Relaxed structures: TaTe3

Sheets with different numbers of layers were taken from layered TaTe3, stacked as in the bulk. Each sheet stands free in vacuum, and its atoms and in-plane lattice relaxed.

TaTe3 (P21/m), relaxed in rVV10 (our DFT code):
{"group": "P2_1/m", "cell": {"a": 10.833, "b": 3.75, "c": 11.767, "beta": 105.94}, "sites": [["Ta", "2e", 0.0489, 0.75, 0.329], ["Ta", "2e", 0.3784, 0.75, 0.8085], ["Te", "2e", 0.0794, 0.25, 0.1496], ["Te", "2e", 0.1206, 0.75, 0.5994], ["Te", "2e", 0.1982, 0.25, 0.8631], ["Te", "2e", 0.2609, 0.25, 0.3843], ["Te", "2e", 0.4179, 0.75, 0.0791], ["Te", "2e", 0.4333, 0.25, 0.6439]]}

TaTe3 (P21/m), relaxed in LDA (SIESTA):
{"group": "P2_1/m", "cell": {"a": 10.462, "b": 3.629, "c": 11.414, "beta": 105.23}, "sites": [["Ta", "2e", 0.0502, 0.75, 0.3287], ["Ta", "2e", 0.3775, 0.75, 0.8068], ["Te", "2e", 0.0833, 0.25, 0.144], ["Te", "2e", 0.1234, 0.75, 0.5983], ["Te", "2e", 0.1949, 0.25, 0.863], ["Te", "2e", 0.2659, 0.25, 0.3814], ["Te", "2e", 0.4145, 0.75, 0.0798], ["Te", "2e", 0.4376, 0.25, 0.6411]]}

A sheet of TaTe3 (P21/m), 1 layer, relaxed in r2SCAN+D3(BJ) (our DFT code):
16
Lattice="13.2842 0 0 0 3.707 0 0 0 20.7292" pbc="T T F"
Te 1.556 0.927 6.594
Te 4.419 0.927 7.01
Te 7.336 0.927 7.789
Ta 2.743 2.78 8.401
Te 13.108 2.78 8.882
Te 10.248 0.927 8.955
Ta 8.203 2.78 9.752
Te 5.158 2.78 10.2
Te 2.237 0.927 10.53
Ta 12.476 0.927 10.977
Te 7.571 0.927 11.847
Te 10.431 2.78 11.774
Ta 4.652 0.927 12.328
Te 0.059 2.78 12.94
Te 2.976 2.78 13.719
Te 5.839 2.78 14.135

A sheet of TaTe3 (P21/m), 1 layer, relaxed in rVV10 (our DFT code):
16
Lattice="13.5358 0 0 0 3.7586 0 0 0 20.7292" pbc="T T F"
Te 1.57 0.94 6.543
Te 4.495 0.94 6.967
Te 7.475 0.94 7.742
Ta 2.787 2.819 8.37
Te 10.442 0.94 8.922
Te 13.346 2.819 8.864
Ta 8.362 2.819 9.733
Te 5.255 2.819 10.195
Te 2.279 0.94 10.534
Ta 12.708 0.94 10.996
Te 10.629 2.819 11.807
Te 7.725 0.94 11.865
Ta 4.748 0.94 12.359
Te 0.059 2.819 12.988
Te 3.04 2.819 13.762
Te 5.964 2.819 14.187

A sheet of TaTe3 (P21/m), 1 layer, relaxed in LDA (SIESTA):
16
Lattice="13.231 0 0 0 3.6129 0 0 0 20.7292" pbc="T T F"
Te 1.538 0.903 6.579
Te 4.391 0.903 6.988
Te 7.318 0.903 7.76
Ta 2.728 2.71 8.446
Te 13.067 2.71 8.857
Te 10.219 0.903 8.959
Ta 8.145 2.71 9.754
Te 5.149 2.71 10.146
Te 2.217 0.903 10.583
Ta 12.451 0.903 10.975
Te 10.378 2.71 11.77
Te 7.529 0.903 11.873
Ta 4.637 0.903 12.283
Te 0.047 2.71 12.969
Te 2.975 2.71 13.741
Te 5.827 2.71 14.151

A sheet of TaTe3 (P21/m), 2 layers, relaxed in r2SCAN+D3(BJ) (our DFT code):
32
Lattice="13.3125 0 0 0 3.7038 0 0 0 29.722" pbc="T T F"
Te 1.581 0.926 6.63
Te 4.44 0.926 7.042
Te 7.373 0.926 7.824
Ta 2.765 2.778 8.442
Te 13.157 2.778 8.927
Te 10.29 0.926 9.006
Ta 8.24 2.778 9.791
Te 5.186 2.778 10.22
Te 2.27 0.926 10.57
Ta 12.52 0.926 11.02
Te 10.474 2.778 11.837
Te 7.588 0.926 11.864
Ta 4.688 0.926 12.346
Te 0.102 2.778 12.96
Te 3.023 2.778 13.736
Te 5.851 2.778 14.178
Te 8.97 0.926 15.544
Te 11.798 0.926 15.986
Te 1.407 0.926 16.762
Ta 10.133 2.778 17.376
Te 4.348 0.926 17.885
Te 7.233 2.778 17.858
Ta 2.301 2.778 18.702
Te 12.551 2.778 19.152
Te 9.635 0.926 19.502
Ta 6.581 0.926 19.931
Te 4.531 2.778 20.716
Te 1.664 0.926 20.795
Ta 12.056 0.926 21.28
Te 7.448 2.778 21.898
Te 10.382 2.778 22.68
Te 13.24 2.778 23.092

A sheet of TaTe3 (P21/m), 2 layers, relaxed in rVV10 (our DFT code):
32
Lattice="13.595 0 0 0 3.7568 0 0 0 29.722" pbc="T T F"
Te 1.606 0.939 6.54
Te 4.513 0.939 6.963
Te 7.522 0.939 7.752
Ta 2.81 2.818 8.382
Te 13.427 2.818 8.878
Te 10.5 0.939 8.955
Ta 8.417 2.818 9.74
Te 5.286 2.818 10.182
Te 2.321 0.939 10.545
Ta 12.776 0.939 11.003
Te 7.747 0.939 11.848
Te 10.702 2.818 11.844
Ta 4.8 0.939 12.343
Te 0.101 2.818 12.973
Te 3.099 2.818 13.747
Te 5.978 2.818 14.225
Te 9.158 0.939 15.497
Te 12.036 0.939 15.975
Te 1.44 0.939 16.749
Ta 10.335 2.818 17.379
Te 4.434 0.939 17.878
Te 7.389 2.818 17.874
Ta 2.359 2.818 18.719
Te 12.815 2.818 19.177
Te 9.849 0.939 19.54
Ta 6.719 0.939 19.982
Te 1.709 0.939 20.844
Te 4.636 2.818 20.767
Ta 12.326 0.939 21.34
Te 7.613 2.818 21.97
Te 10.622 2.818 22.759
Te 13.53 2.818 23.182

A sheet of TaTe3 (P21/m), 2 layers, relaxed in LDA (SIESTA):
32
Lattice="13.2649 0 0 0 3.6335 0 0 0 29.722" pbc="T T F"
Te 1.516 0.908 6.767
Te 4.37 0.908 7.171
Te 7.311 0.908 7.949
Ta 2.71 2.725 8.616
Te 13.083 2.725 9.057
Te 10.221 0.908 9.175
Ta 8.152 2.725 9.93
Te 5.137 2.725 10.321
Te 2.22 0.908 10.744
Ta 12.459 0.908 11.162
Te 7.502 0.908 12.001
Te 10.407 2.725 12.005
Ta 4.655 0.908 12.454
Te 0.073 2.725 13.117
Te 2.996 2.725 13.858
Te 5.831 2.725 14.349
Te 8.937 0.908 15.373
Te 11.772 0.908 15.864
Te 1.431 0.908 16.605
Ta 10.113 2.725 17.268
Te 4.361 0.908 17.717
Te 7.266 2.725 17.721
Ta 2.309 2.725 18.56
Te 12.548 2.725 18.978
Te 9.631 0.908 19.401
Ta 6.616 0.908 19.792
Te 4.547 2.725 20.547
Te 1.685 0.908 20.665
Ta 12.058 0.908 21.106
Te 7.457 2.725 21.773
Te 10.398 2.725 22.551
Te 13.253 2.725 22.955
